Relaxed point defects in Ba2ZrSe2S2 (I4/mmm)

Each is one defect in a periodic cell, named by the atoms that it adds and removes. Nearby atoms may have rearranged, and its site needn't be the most stable one. Unless it was free, the lattice is the bulk crystal's, which may come from another functional.

Se in place of one Ba atom (Ba15S16Se17Zr8, charge +2), loosely relaxed in r2SCAN:
56
Lattice="-9.9879 0 0 0 -9.9879 0 -4.9939 -4.9939 16.4713" pbc="T T T"
Zr -4.998 -9.986 0.023
S -9.981 -7.508 0.001
S -7.487 -4.974 0.016
Zr -4.997 -4.991 0.016
S -2.498 -4.978 0.014
Zr -9.99 -4.945 0.042
S -7.541 -9.989 0.087
S -2.446 -9.992 0.091
S -4.987 -2.499 0.071
S -9.987 -2.406 0.2
Ba -7.48 -7.468 2.197
Ba -2.508 -7.467 2.193
Ba -7.444 -2.526 2.339
Ba -2.537 -2.518 2.341
Se -4.998 -9.922 2.728
Se -4.996 -5.088 2.749
Se -9.989 -5.037 2.724
Se -9.98 -9.828 3.181
Se -9.992 -9.119 5.409
Se -8.026 -7.728 5.494
Se -1.966 -7.73 5.486
Se -7.432 -2.546 5.529
Se -2.563 -2.542 5.533
Ba -5.006 -10.18 5.972
Ba -10 -4.825 5.966
Ba -5.002 -4.782 5.96
S -5.002 -7.468 7.674
S -7.502 -5.061 8.135
S -2.497 -5.066 8.144
Zr -12.472 -2.505 8.197
S -9.994 -2.527 8.248
Zr -7.519 -2.5 8.186
S -7.393 -10.013 8.3
S -2.602 -10.015 8.285
S -4.998 -2.552 8.301
Zr -12.497 -7.549 8.413
Zr -7.493 -7.546 8.416
S -9.996 -7.531 8.459
Ba -5.006 -4.975 10.384
Ba -9.988 -10.104 10.457
Ba -9.991 -4.966 10.523
Ba -4.999 -10.14 10.574
Se -12.471 -12.576 10.943
Se -7.523 -12.582 10.939
Se -12.718 -7.498 10.961
Se -7.273 -7.492 10.964
Se -4.992 -5.032 13.609
Se -9.988 -9.95 13.748
Se -4.992 -9.932 13.83
Se -9.987 -5.046 13.806
Ba -12.432 -12.43 14.16
Ba -7.547 -12.424 14.155
Ba -12.442 -7.535 14.215
Ba -7.529 -7.53 14.215
Zr -4.997 -4.959 16.078
S -9.983 -12.484 16.426

Se in place of one Ba atom (Ba15S16Se17Zr8, charge -2), loosely relaxed in r2SCAN:
56
Lattice="-9.9879 0 0 0 -9.9879 0 -4.9939 -4.9939 16.4713" pbc="T T T"
Zr -4.986 -9.987 0.034
Zr -9.99 -4.981 0.039
Zr -4.999 -4.997 0.028
S -2.501 -5.017 0.018
S -5.017 -2.498 0.024
S -7.517 -9.962 0.177
S -9.962 -7.512 0.176
Ba -7.324 -7.318 2.326
Ba -2.337 -7.61 2.423
Ba -2.652 -2.647 2.355
Ba -7.615 -2.331 2.423
Se -10.4 -10.403 2.605
Se -4.879 -9.976 2.722
Se -4.979 -4.994 2.72
Se -9.987 -4.876 2.724
Se -9.089 -9.08 4.257
Se -2.685 -7.363 5.578
Se -7.335 -7.331 5.607
Se -7.353 -2.685 5.577
Se -2.655 -2.66 5.557
Ba -5.065 -9.99 5.994
Ba -9.991 -5.07 5.993
Ba -5.002 -5.004 6.067
S -2.579 -10.009 8.221
Zr -2.513 -7.528 8.197
S -10.009 -2.585 8.224
Zr -7.53 -2.511 8.193
Zr -2.507 -2.503 8.164
S -7.463 -10.009 8.26
S -10.011 -7.463 8.259
Zr -7.529 -7.525 8.306
S -5.014 -12.514 8.382
S -5.022 -7.503 8.377
S -12.514 -5.015 8.382
S -7.497 -5.022 8.377
Ba -10.03 -10.028 10.426
Ba -4.994 -10.032 10.531
Ba -10.034 -4.994 10.531
Ba -5.001 -4.998 10.526
Se -12.456 -12.454 10.98
Se -7.565 -12.492 10.984
Se -12.492 -7.568 10.985
Se -7.543 -7.534 11.015
Se -5.022 -10.112 13.799
Se -9.98 -9.98 13.772
Se -10.122 -5.029 13.796
Se -4.927 -4.93 13.752
Ba -12.483 -12.479 14.187
Ba -7.511 -12.46 14.174
Ba -12.466 -7.512 14.176
Ba -7.545 -7.541 14.195
S -5.007 -7.505 16.321
S -7.512 -4.983 16.315
S -9.977 -12.485 16.442
Zr -4.997 -4.993 16.398
S -12.489 -9.957 16.452

Se in place of one Ba atom (Ba15S16Se17Zr8, charge -1, atomic moments summing to 0.6 μB), loosely relaxed in r2SCAN:
56
Lattice="-9.9879 0 0 0 -9.9879 0 -4.9939 -4.9939 16.4713" pbc="T T T"
Zr -4.974 -9.99 0.038
Zr -9.985 -4.977 0.041
S -2.49 -5.014 0.032
S -4.989 -2.506 0.033
S -7.488 -9.981 0.085
S -9.956 -7.503 0.178
Ba -7.373 -7.373 2.289
Ba -7.473 -2.516 2.345
Ba -2.438 -7.521 2.382
Ba -2.587 -2.588 2.357
Se -10.135 -10.363 2.711
Se -4.965 -9.968 2.736
Se -4.982 -5.03 2.707
Se -9.979 -4.867 2.721
Se -9.493 -8.685 4.458
Se -7.349 -2.629 5.545
Se -7.442 -7.438 5.555
Se -2.672 -7.364 5.572
Se -2.661 -2.665 5.555
Ba -5.004 -10.045 6.009
Ba -10.037 -5.023 5.997
Ba -5.003 -5.002 6.034
S -2.57 -10.024 8.234
Zr -2.516 -7.539 8.212
S -10.009 -2.591 8.221
Zr -7.528 -2.524 8.169
Zr -2.509 -2.521 8.177
S -7.468 -10.026 8.279
S -10.017 -7.47 8.29
S -5.046 -7.519 8.253
S -7.497 -5.049 8.277
Zr -7.544 -7.553 8.386
S -2.537 -5.028 8.364
S -5.014 -2.538 8.366
Ba -10.04 -10.063 10.42
Ba -4.988 -10.056 10.528
Ba -10.033 -4.985 10.521
Ba -5.011 -5.01 10.501
Se -12.462 -12.481 10.979
Se -7.553 -12.541 10.962
Se -12.552 -7.557 10.97
Se -7.504 -7.523 11.021
Se -5.014 -10.062 13.809
Se -9.97 -9.974 13.755
Se -10.028 -5.042 13.798
Se -4.967 -4.942 13.753
Ba -12.468 -12.484 14.179
Ba -7.503 -12.479 14.167
Ba -12.465 -7.505 14.17
Ba -7.514 -7.516 14.224
S -9.966 -12.49 16.435
S -4.996 -7.478 16.432
Zr -4.972 -4.979 16.393
S -7.481 -14.972 16.458
S -12.476 -9.972 16.458
Zr -9.977 -10 16.456

Ba in place of one S atom (Ba17S15Se16Zr8, charge +2), relaxed in r2SCAN:
56
Lattice="-9.9879 0 0 0 -9.9879 0 -4.9939 -4.9939 16.4713" pbc="T T T"
Zr -0.2 -4.767 0.001
S -0.027 -2.502 0.03
Zr -0.094 -0.232 -0.001
Ba -7.428 -2.51 2.275
Ba -2.691 -2.485 2.258
Ba -2.735 -7.492 2.414
Se -9.971 -9.566 2.564
Ba -7.055 -7.497 2.62
Se -9.987 -5.386 2.563
Se -4.994 -10.047 2.735
Se -4.999 -4.927 2.736
Se -2.452 -2.494 5.437
Se -7.528 -2.495 5.475
Se -7.456 -7.492 5.631
Se -2.535 -7.491 5.558
Ba -9.982 -9.926 5.931
Ba -9.98 -5.052 5.934
Ba -4.993 -9.984 6.009
Ba -4.994 -4.997 6.007
Zr -2.478 -2.496 8.107
S -2.491 -9.987 8.215
S -7.486 -4.993 8.25
S -2.491 -4.992 8.21
S -9.985 -2.496 8.157
Zr -7.501 -2.495 8.18
S -4.99 -2.495 8.198
S -7.485 -9.986 8.251
Zr -12.496 -7.49 8.284
S -9.984 -7.491 8.264
S -4.991 -7.49 8.305
Zr -7.473 -7.489 8.355
Ba -9.991 -9.99 10.456
Ba -4.989 -10.045 10.531
Ba -9.989 -4.991 10.454
Ba -4.987 -4.934 10.53
Se -12.455 -12.484 10.832
Se -7.534 -12.48 10.906
Se -12.527 -7.483 10.989
Se -7.447 -7.488 11.025
Se -9.989 -9.923 13.725
Se -9.981 -5.058 13.725
Ba -12.04 -12.495 13.841
Se -4.988 -10.362 13.901
Se -4.978 -4.591 13.896
Ba -7.727 -12.49 14.048
Ba -12.427 -7.511 14.191
Ba -7.677 -7.48 14.204
S -12.542 -14.954 16.463
Zr -10.061 -14.969 16.465
S -7.546 -14.927 16.466
Ba -14.372 -12.473 16.458
S -10.008 -12.476 16.467
S -12.558 -10.125 16.468
S -7.582 -10.059 16.467
Zr -10.076 -9.983 16.466
S -10.076 -7.49 16.466

Ba in place of one S atom (Ba17S15Se16Zr8, charge +4), relaxed in r2SCAN:
56
Lattice="-9.9879 0 0 0 -9.9879 0 -4.9939 -4.9939 16.4713" pbc="T T T"
Zr -9.992 -4.526 0.299
Zr -9.984 -0.468 0.303
S -9.985 -2.498 1.516
Ba -7.187 -7.497 2.419
Ba -2.797 -7.486 2.418
Ba -7.061 -2.493 2.435
Ba -2.925 -2.506 2.432
Se -9.98 -9.249 2.502
Se -9.996 -5.74 2.494
Se -4.996 -9.986 2.656
Se -4.992 -4.996 2.656
Se -7.442 -7.491 5.509
Se -2.547 -7.497 5.508
Se -7.521 -2.505 5.462
Se -2.461 -2.493 5.459
Ba -9.988 -9.942 5.915
Ba -9.984 -5.039 5.917
Ba -4.99 -9.962 6.008
Ba -4.993 -5.026 6.008
Zr -7.494 -2.497 8.146
Zr -2.491 -2.5 8.143
S -7.49 -9.989 8.183
S -2.497 -9.99 8.196
S -9.988 -7.493 8.163
Zr -7.481 -7.493 8.207
Zr -2.503 -7.491 8.203
S -7.491 -4.994 8.195
S -2.494 -4.995 8.18
S -9.987 -2.497 8.155
S -4.992 -2.498 8.185
S -4.994 -7.491 8.265
Ba -9.99 -9.962 10.369
Ba -9.986 -5.02 10.37
Ba -4.991 -9.995 10.481
Ba -4.994 -4.991 10.48
Se -12.486 -12.497 10.854
Se -7.489 -12.475 10.856
Se -12.484 -7.478 10.911
Se -7.504 -7.498 10.912
Se -10.011 -9.946 13.703
Se -9.959 -5.041 13.704
Ba -12.047 -12.507 13.826
Ba -7.926 -12.463 13.828
Se -4.966 -9.906 14.001
Ba -12.375 -7.489 14.008
Ba -7.599 -7.496 14.007
Se -5.016 -5.089 14.005
Ba -4.991 -12.487 15.828
S -12.559 -14.852 16.406
S -9.982 -12.484 16.384
S -7.417 -10.097 16.408
Zr -10.003 -9.998 16.404
S -9.99 -7.49 16.379
Zr -9.976 -4.984 16.405
S -7.413 -14.884 16.464
S -12.56 -10.086 16.462

Ba in place of one S atom (Ba17S15Se16Zr8, charge +3, atomic moments summing to 0.6 μB), loosely relaxed in r2SCAN:
56
Lattice="-9.9879 0 0 0 -9.9879 0 -4.9939 -4.9939 16.4713" pbc="T T T"
Zr -0.278 -4.794 0.004
Zr -0.225 -0.182 0.001
S -0.478 -2.481 0.059
Ba -2.791 -2.529 2.307
Ba -2.68 -7.482 2.408
Ba -7.461 -2.483 2.362
Se -9.87 -9.454 2.493
Se -9.879 -5.515 2.496
Se -4.997 -10.057 2.724
Se -5.05 -4.951 2.724
Ba -6.99 -7.54 2.921
Se -2.425 -2.493 5.385
Se -2.53 -7.493 5.537
Se -7.531 -2.495 5.508
Se -7.483 -7.498 5.762
Ba -9.968 -9.927 5.946
Ba -9.959 -5.055 5.942
Ba -4.987 -9.995 6.042
Ba -4.998 -4.995 6.037
Zr -2.461 -2.502 8.015
S -9.973 -2.493 8.147
S -2.479 -9.991 8.176
Zr -12.481 -7.494 8.245
S -12.458 -4.995 8.16
Zr -7.485 -2.495 8.213
S -4.978 -2.501 8.171
S -7.466 -9.987 8.296
S -9.971 -7.496 8.291
S -4.979 -7.487 8.313
S -7.473 -4.997 8.291
Zr -7.456 -7.492 8.453
Ba -9.992 -9.988 10.426
Ba -9.983 -5.001 10.418
Ba -4.967 -10.049 10.522
Ba -4.973 -4.933 10.517
Se -12.486 -12.489 10.701
Se -7.529 -12.484 10.922
Se -12.525 -7.477 10.949
Se -7.412 -7.497 11.083
Ba -11.965 -12.545 13.534
Se -10.029 -9.95 13.738
Se -9.969 -5.069 13.735
Se -4.885 -10.484 13.969
Se -4.881 -4.482 13.966
Ba -7.663 -12.477 14.053
Ba -12.431 -7.488 14.09
Ba -7.747 -7.524 14.173
S -7.609 -14.625 16.468
S -10.494 -12.486 16.463
Ba -13.587 -12.439 16.458
S -7.646 -10.301 16.47
Zr -10.185 -9.975 16.466
S -12.63 -9.584 16.465
S -9.911 -7.492 16.462
S -12.604 -5.326 16.456
Zr -10.148 -5.017 16.465

Ba in place of one Se atom (Ba17S16Se15Zr8, charge +4), relaxed in r2SCAN:
56
Lattice="-9.9879 0 0 0 -9.9879 0 -4.9939 -4.9939 16.4713" pbc="T T T"
Zr -4.95 -9.992 0.031
S -0.064 -2.43 0.2
S -7.547 -9.977 0.305
S -2.408 -10.007 0.274
S -0.08 -7.572 0.265
Ba -2.783 -7.009 2.146
Ba -2.775 -2.963 2.139
Ba -7.401 -7.342 2.291
Ba -7.407 -2.647 2.271
Se -10.047 -4.972 2.663
Se -5.138 -4.986 2.671
Se -4.841 -9.982 2.75
Ba -1.692 -9.983 3.428
Se -2.255 -7.657 5.371
Se -2.27 -2.333 5.37
Se -7.512 -7.593 5.501
Se -7.511 -2.398 5.495
Ba -9.887 -4.999 5.912
Ba -4.983 -4.996 5.929
Ba -5.034 -9.986 6.003
Ba -9.716 -9.985 6.402
S -12.411 -4.998 8.003
S -4.894 -7.479 8.104
S -4.896 -2.51 8.105
S -12.407 -9.99 8.241
S -7.406 -4.997 8.154
Zr -12.389 -7.493 8.278
S -9.897 -7.458 8.299
Zr -7.387 -7.477 8.276
Zr -12.39 -2.507 8.263
S -9.899 -2.534 8.283
Zr -7.39 -2.522 8.26
S -7.356 -9.991 8.364
Ba -4.908 -4.991 10.357
Ba -9.904 -9.997 10.483
Ba -4.903 -9.994 10.518
Ba -9.886 -4.995 10.524
Se -12.447 -12.561 10.9
Se -7.362 -12.545 10.935
Se -12.456 -7.417 10.907
Se -7.345 -7.433 10.943
Se -4.932 -4.977 13.632
Se -10.05 -9.988 13.651
Se -4.981 -10.011 13.802
Se -9.954 -4.998 13.852
Ba -12.454 -12.472 14.124
Ba -7.52 -12.473 14.123
Ba -12.461 -7.522 14.13
Ba -7.506 -7.5 14.132
Zr -4.94 -5 16.102
Zr -10.077 -9.994 16.232
S -7.551 -9.983 16.283
S -10.037 -12.479 16.416
S -12.532 -9.998 16.405
Zr -5.017 -10.008 16.448
S -10.058 -7.499 16.415

Ba in place of one Zr atom (Ba17S16Se16Zr7, charge -2), loosely relaxed in r2SCAN:
56
Lattice="-9.9879 0 0 0 -9.9879 0 -4.9939 -4.9939 16.4713" pbc="T T T"
Zr -5.002 -9.926 0.044
S -2.61 -9.701 0.007
Ba -9.799 -9.862 0.139
S -5.386 -7.483 0.069
S -2.529 -5.532 0.071
Zr -0.125 -5.024 0.079
S -7.455 -4.558 0.101
S -4.435 -2.543 0.067
Ba -2.38 -2.403 2.327
Ba -2.656 -7.572 2.387
Ba -7.505 -7.246 2.372
Ba -7.422 -2.459 2.35
Se -5.119 -9.951 2.766
Se -10.057 -5.025 2.775
Se -4.999 -4.951 2.775
Se -10.071 -9.881 3.107
Se -2.535 -2.54 5.545
Se -7.453 -7.44 5.574
Se -2.602 -7.437 5.571
Se -7.498 -2.527 5.568
Ba -5.026 -9.976 5.96
Ba -10.01 -4.995 5.962
Ba -5.009 -4.983 5.959
Ba -9.99 -9.992 6.107
Zr -7.505 -12.485 8.246
S -5.009 -12.478 8.225
S -7.485 -9.982 8.217
S -2.53 -9.989 8.192
S -10.007 -7.481 8.185
Zr -7.504 -7.483 8.249
Zr -2.515 -7.492 8.228
S -10.001 -2.509 8.227
Zr -2.511 -2.497 8.193
S -5.014 -7.497 8.294
S -12.477 -4.994 8.263
S -7.519 -4.988 8.26
Ba -5 -4.975 10.419
Ba -9.998 -9.986 10.537
Ba -5.036 -10.008 10.527
Ba -9.986 -5.004 10.53
Se -12.481 -12.424 10.859
Se -7.528 -12.44 10.904
Se -12.432 -7.537 10.881
Se -7.589 -7.517 10.905
Se -4.98 -5.009 13.453
Se -5.182 -9.976 13.669
Se -9.831 -4.903 13.677
Se -10.019 -10.006 13.754
Ba -12.281 -12.695 13.984
Ba -12.808 -7.732 14.023
Ba -7.348 -12.569 14.137
Ba -7.459 -7.333 14.137
S -14.209 -12.19 16.203
S -12.174 -5.802 16.183
Zr -10.034 -9.907 16.439
S -5.328 -7.654 16.373

Ba in place of one Zr atom (Ba17S16Se16Zr7, charge -1, atomic moments summing to 0.7 μB), loosely relaxed in r2SCAN:
56
Lattice="-9.9879 0 0 0 -9.9879 0 -4.9939 -4.9939 16.4713" pbc="T T T"
S -2.646 -9.856 0.005
S -5.327 -7.547 0.009
Zr -0.13 -4.903 0.008
S -4.55 -2.622 -0.001
Ba -2.425 -2.342 2.309
Ba -2.639 -7.616 2.403
Ba -7.606 -2.582 2.402
Ba -7.313 -7.517 2.564
Se -10.07 -5.017 2.736
Se -4.967 -5.04 2.73
Se -5.063 -10.021 2.765
Se -9.996 -9.89 3.027
Se -2.572 -2.5 5.506
Se -2.595 -7.454 5.562
Se -7.476 -7.429 5.642
Se -7.489 -2.536 5.574
Ba -10.013 -5.004 5.934
Ba -5.039 -9.979 5.976
Ba -5.02 -4.981 5.956
Ba -10 -9.943 6.08
Zr -2.522 -2.48 8.143
Zr -7.524 -12.47 8.238
S -5.025 -12.452 8.245
S -7.51 -9.972 8.221
S -2.54 -9.972 8.199
S -10.021 -7.454 8.21
Zr -2.531 -7.483 8.224
S -2.515 -4.977 8.221
S -10.018 -2.496 8.167
Zr -7.518 -7.47 8.322
S -5.025 -7.485 8.312
S -7.531 -4.978 8.291
Ba -5.003 -4.945 10.402
Ba -10.011 -9.973 10.5
Ba -5.041 -9.999 10.531
Ba -10.032 -4.989 10.488
Se -12.479 -12.431 10.823
Se -7.574 -12.435 10.905
Se -12.471 -7.505 10.893
Se -7.577 -7.522 10.955
Se -5.008 -4.929 13.443
Se -9.953 -10.038 13.745
Se -5.09 -10.015 13.736
Se -10.02 -5.023 13.696
Ba -12.291 -12.544 13.911
Ba -12.669 -7.581 14.04
Ba -7.59 -12.619 14.056
Ba -7.42 -7.34 14.155
S -12.287 -5.826 16.441
Ba -14.834 -14.574 16.463
S -13.738 -11.948 16.46
S -7.45 -10.642 16.466
Zr -9.926 -10.01 16.466
S -12.432 -9.644 16.455
S -5.272 -7.533 16.47
Zr -10.052 -5.006 16.461

Zr in place of one S atom (Ba16S15Se16Zr9, charge +2), relaxed in r2SCAN:
56
Lattice="-9.9879 0 0 0 -9.9879 0 -4.9939 -4.9939 16.4713" pbc="T T T"
Zr -5.04 -4.892 0.048
S -9.764 -2.531 0.017
S -2.508 -4.749 0.113
S -5.304 -2.404 0.084
S -2.563 -0.081 0.079
Zr -10.101 -10.031 0.384
Se -10.266 -7.252 1.053
Ba -2.775 -2.344 2.297
Ba -7.288 -7.537 2.438
Ba -7.44 -2.316 2.405
Ba -2.993 -7.543 2.514
Se -5.172 -4.921 2.733
Se -5.131 -9.956 2.769
Se -10.025 -10.346 2.957
Se -2.571 -2.544 5.49
Se -7.577 -7.376 5.593
Se -2.453 -7.366 5.58
Se -7.528 -2.517 5.579
Ba -5.059 -9.95 6.035
Ba -5.057 -4.931 6.029
Ba -9.992 -9.904 6.064
Ba -10.003 -4.953 6.129
S -10.027 -12.421 8.219
Zr -2.53 -12.431 8.151
S -2.529 -9.926 8.204
S -5.015 -7.432 8.234
Zr -7.534 -12.428 8.298
S -5.04 -12.421 8.289
S -7.507 -9.923 8.269
S -10.007 -7.416 8.339
Zr -7.492 -7.42 8.335
Zr -2.532 -7.426 8.298
S -7.51 -4.933 8.336
S -2.525 -4.94 8.292
Ba -5.011 -9.966 10.501
Ba -9.971 -9.845 10.47
Ba -10.004 -4.959 10.488
Ba -5.006 -4.897 10.568
Se -12.524 -12.427 10.841
Se -7.651 -12.403 11.014
Se -12.577 -7.468 11.006
Se -7.41 -7.443 11.026
Ba -11.397 -12.179 13.631
Se -4.876 -10.588 13.756
Se -9.777 -9.606 13.782
Se -9.902 -5.044 13.757
Se -5.016 -4.729 13.895
Ba -7.543 -12.494 14.231
Ba -12.441 -7.278 14.205
Ba -7.482 -7.33 14.267
Zr -13.955 -12.749 15.356
Zr -5.063 -9.916 16.247
S -12.541 -10.667 16.267
Zr -10.042 -14.875 16.441
S -12.603 -14.67 16.409
S -9.807 -12.401 16.44

Zr in place of one S atom (Ba16S15Se16Zr9, charge +4), loosely relaxed in r2SCAN:
56
Lattice="-9.9879 0 0 0 -9.9879 0 -4.9939 -4.9939 16.4713" pbc="T T T"
S -7.548 -5.818 -0.001
Zr -5.193 -4.99 -0.001
Zr -0.153 -4.731 -0.001
Se -10.014 -9.184 2.306
Se -9.933 -5.704 2.366
Ba -2.829 -2.565 2.38
Ba -2.781 -7.387 2.487
Ba -7.297 -2.38 2.492
Se -4.913 -10.057 2.715
Ba -6.987 -7.553 2.653
Se -5.111 -4.899 2.715
Se -2.427 -2.501 5.447
Se -2.542 -7.475 5.543
Se -7.602 -2.475 5.524
Se -7.531 -7.503 5.635
Ba -10.016 -9.917 5.978
Ba -9.991 -5.053 5.965
Ba -5.006 -9.979 6.052
Ba -5.037 -4.991 6.051
Zr -2.502 -2.497 8.131
Zr -7.526 -12.473 8.223
S -2.516 -9.981 8.207
Zr -2.532 -7.48 8.241
S -2.515 -4.989 8.198
S -10.01 -2.49 8.202
S -5.018 -2.49 8.175
S -7.509 -9.982 8.266
S -10.012 -7.485 8.29
Zr -7.496 -7.489 8.335
S -5.017 -7.482 8.262
S -7.51 -4.986 8.259
Ba -10.034 -9.984 10.414
Ba -10.005 -4.985 10.413
Ba -4.997 -10.045 10.498
Ba -5.021 -4.922 10.488
Se -12.527 -12.494 10.833
Se -7.539 -12.467 10.922
Se -12.595 -7.467 10.941
Se -7.422 -7.494 11.02
Ba -11.983 -12.549 13.814
Se -10.101 -9.897 13.754
Se -9.905 -5.064 13.75
Ba -7.773 -12.382 13.979
Ba -12.291 -7.374 13.972
Se -4.937 -10.697 14.104
Ba -7.819 -7.561 14.083
Se -5.017 -14.177 14.16
Zr -10.045 -14.933 16.468
S -12.539 -14.458 16.468
Zr -14.412 -12.509 16.468
S -9.683 -12.504 16.467
S -7.585 -9.781 16.468
S -14.177 -7.543 16.469
S -10.384 -7.503 16.465
S -7.523 -5.483 16.465
Zr -5.099 -5.328 16.469

Zr in place of one S atom (Ba16S15Se16Zr9, charge +6), loosely relaxed in r2SCAN:
56
Lattice="-9.9879 0 0 0 -9.9879 0 -4.9939 -4.9939 16.4713" pbc="T T T"
Zr -4.998 -4.988 0.009
Zr -4.95 -0.01 0.012
Zr -9.896 -4.866 0.139
S -2.413 -4.937 0.121
Zr -9.898 -0.132 0.137
S -2.421 -0.064 0.131
S -5.388 -2.497 0.176
Ba -7.32 -7.5 2.348
Ba -2.725 -2.501 2.327
Ba -2.65 -7.478 2.465
Se -9.824 -9.809 2.634
Se -9.796 -5.178 2.633
Ba -7.421 -2.497 2.614
Se -5.117 -9.972 2.668
Se -5.12 -5.014 2.667
Se -7.569 -7.494 5.544
Se -2.637 -2.506 5.47
Se -2.571 -7.488 5.585
Se -7.654 -2.498 5.712
Ba -10.053 -9.955 6.043
Ba -5.149 -9.956 6.033
Ba -10.042 -5.035 6.043
Ba -5.142 -5.028 6.032
Zr -2.648 -2.498 7.986
S -10.075 -7.496 8.219
Zr -7.559 -7.489 8.198
S -5.082 -7.495 8.233
Zr -2.609 -7.488 8.247
S -7.577 -9.994 8.308
S -7.585 -4.991 8.305
Zr -7.661 -12.483 8.383
S -2.609 -10.029 8.385
S -2.607 -4.955 8.395
S -10.196 -12.479 8.455
S -5.108 -12.493 8.5
Ba -9.988 -9.736 10.436
Ba -9.986 -5.251 10.435
Ba -5.151 -9.914 10.515
Ba -5.156 -5.078 10.52
Se -12.623 -7.495 10.974
Se -7.499 -7.495 10.988
Se -7.89 -12.484 11.162
Se -13.142 -12.508 11.668
Ba -10.529 -12.483 13.166
Se -9.736 -9.616 13.838
Se -9.74 -5.366 13.836
Se -5.234 -10.368 13.894
Se -5.281 -4.614 13.895
Zr -13.775 -12.503 14.102
Ba -12.261 -7.485 14.058
Ba -7.349 -7.493 14.156
Ba -7.498 -12.452 14.372
S -12.65 -14.195 15.911
S -12.615 -10.734 15.893
S -9.799 -12.487 16.413
S -14.478 -7.492 16.393

Zr in place of one S atom (Ba16S15Se16Zr9, charge +3, atomic moments summing to 0.6 μB), loosely relaxed in r2SCAN:
56
Lattice="-9.9879 0 0 0 -9.9879 0 -4.9939 -4.9939 16.4713" pbc="T T T"
Zr -5.032 -4.9 0.037
S -9.664 -2.54 0.018
S -2.506 -4.689 0.121
S -5.357 -2.419 0.097
S -2.553 -0.146 0.101
Zr -10.093 -10.064 0.377
Se -0.334 -7.279 1.004
Ba -2.791 -2.362 2.358
Ba -7.328 -7.556 2.458
Ba -7.432 -2.361 2.454
Ba -3.002 -7.553 2.555
Se -5.166 -4.942 2.716
Se -5.148 -9.968 2.757
Se -9.984 -10.328 2.928
Se -2.564 -2.53 5.502
Se -7.579 -7.373 5.586
Se -2.45 -7.367 5.583
Se -7.532 -2.515 5.591
Ba -5.058 -4.927 6.041
Ba -5.062 -9.95 6.052
Ba -9.998 -9.904 6.072
Ba -10.009 -4.946 6.142
S -10.032 -12.416 8.229
Zr -2.533 -12.425 8.171
S -2.531 -9.921 8.213
S -5.018 -7.428 8.228
Zr -7.539 -12.424 8.306
S -5.044 -12.417 8.295
S -7.512 -9.921 8.265
S -10.009 -7.413 8.337
Zr -7.497 -7.417 8.323
Zr -2.535 -7.42 8.295
S -7.512 -4.929 8.336
S -2.529 -4.935 8.295
Ba -5.014 -9.952 10.481
Ba -9.976 -9.838 10.464
Ba -10.001 -4.966 10.482
Ba -5.014 -4.893 10.558
Se -12.531 -12.426 10.857
Se -7.665 -12.399 11.019
Se -12.583 -7.458 11
Se -7.41 -7.444 11.017
Ba -11.365 -12.223 13.622
Se -4.888 -10.575 13.75
Se -9.786 -9.618 13.795
Se -9.869 -5.067 13.776
Se -5.042 -4.701 13.919
Ba -7.573 -12.487 14.182
Ba -12.421 -7.261 14.155
Ba -7.469 -7.34 14.215
Zr -13.964 -12.685 15.327
Zr -5.062 -9.928 16.245
S -12.534 -10.66 16.283
S -12.577 -14.572 16.355
S -9.772 -12.422 16.443
Zr -10.023 -14.901 16.461

Zr in place of one S atom (Ba16S15Se16Zr9, charge +5, atomic moments summing to 0.4 μB), relaxed in r2SCAN:
56
Lattice="-9.9879 0 0 0 -9.9879 0 -4.9939 -4.9939 16.4713" pbc="T T T"
Zr -5.025 -4.983 0.004
Zr -4.973 -0.013 0.003
Zr -9.932 -4.932 0.108
S -2.449 -4.923 0.13
Zr -9.917 -0.079 0.103
S -2.451 -0.075 0.13
S -5.428 -2.5 0.179
Ba -7.352 -7.501 2.328
Ba -2.707 -2.499 2.299
Ba -2.604 -7.48 2.418
Se -9.835 -9.825 2.637
Se -9.814 -5.162 2.639
Ba -7.484 -2.498 2.586
Se -5.136 -9.974 2.668
Se -5.135 -5.016 2.671
Se -7.562 -7.497 5.545
Se -2.636 -2.506 5.464
Se -2.567 -7.49 5.572
Se -7.647 -2.502 5.711
Ba -10.035 -9.953 6.029
Ba -5.155 -9.953 6.02
Ba -10.024 -5.043 6.03
Ba -5.147 -5.032 6.017
Zr -2.64 -2.499 7.982
S -10.067 -7.499 8.219
Zr -7.55 -7.49 8.214
S -5.073 -7.494 8.229
Zr -2.599 -7.489 8.236
S -7.572 -9.995 8.307
S -7.579 -4.992 8.305
S -10.188 -12.481 8.444
Zr -7.653 -12.484 8.4
S -2.597 -10.029 8.371
S -2.595 -4.957 8.376
S -5.099 -12.493 8.479
Ba -9.988 -9.747 10.449
Ba -9.984 -5.246 10.449
Ba -5.124 -9.931 10.521
Ba -5.126 -5.054 10.531
Se -12.606 -7.491 10.962
Se -7.492 -7.494 10.975
Se -7.89 -12.484 11.158
Se -13.151 -12.493 11.748
Ba -10.541 -12.492 13.239
Se -5.195 -10.261 13.837
Se -9.723 -9.603 13.828
Se -9.735 -5.393 13.826
Se -5.25 -4.685 13.854
Ba -12.318 -7.498 14.076
Zr -13.818 -12.484 14.24
Ba -7.316 -7.493 14.175
Ba -7.436 -12.439 14.414
S -12.606 -14.22 15.914
S -12.579 -10.712 15.908
S -9.779 -12.487 16.421
S -14.562 -7.493 16.404
